Relaxed structures: P-3m1 TiS2(0001) on P-6m2 InSe(0001)

4 cells of TiS2(0001) on 3 of InSe(0001), with [2-1-10] along [1-100]; the film is strained by +2.2% and +2.2% in the plane and −1.5% along its normal. The learned potential PET-MAD placed the film on the substrate, for up to three pairs of terminations. DFT then relaxed up to 6 Å on each side of the interface, with the rest of the substrate held and the rest of the film rigid, and the same atoms of each slab alone.

The strained slab of P-3m1 TiS2(0001) alone (32 S and 16 Ti atoms), relaxed in r2SCAN+rVV10:
48
Lattice="0 6.9732 0 -6.039 -3.4866 0 0 0 33.6" pbc="T T F"
S -5.05 -1.787 6.973
S -2.03 -0.042 6.972
S -5.045 1.702 6.973
S -2.027 3.445 6.972
Ti -0.022 3.432 8.348
Ti -3.007 5.188 8.341
Ti -3.037 1.676 8.353
Ti -6.021 3.444 8.353
S -4.038 -0.042 9.721
S -1.02 1.701 9.721
S -4.04 3.445 9.722
S -1.022 5.187 9.723
S -5.038 -1.786 12.601
S -2.019 -0.043 12.601
S -5.038 1.7 12.601
S -2.019 3.444 12.601
Ti -3.025 1.7 13.977
Ti -0.005 3.444 13.977
Ti -3.025 5.187 13.977
Ti -0.005 6.93 13.977
S -4.033 -0.043 15.351
S -1.013 1.7 15.351
S -4.033 3.444 15.351
S -1.013 5.187 15.351
S -5.038 -1.786 18.242
S -2.019 -0.043 18.242
S -5.038 1.7 18.242
S -2.019 3.444 18.242
Ti -3.025 1.7 19.617
Ti -0.005 3.444 19.617
Ti -3.025 5.187 19.617
Ti -0.005 6.93 19.617
S -4.033 -0.043 20.991
S -1.013 1.7 20.991
S -4.033 3.444 20.991
S -1.013 5.187 20.991
S -5.039 -1.778 23.88
S -2.019 -0.034 23.88
S -5.039 1.709 23.88
S -2.019 3.452 23.88
Ti -3.028 1.7 25.253
Ti -0.009 3.443 25.253
Ti -3.028 5.186 25.253
Ti -0.009 6.93 25.253
S -4.034 -0.035 26.628
S -1.014 1.708 26.628
S -4.034 3.452 26.628
S -1.014 5.195 26.628
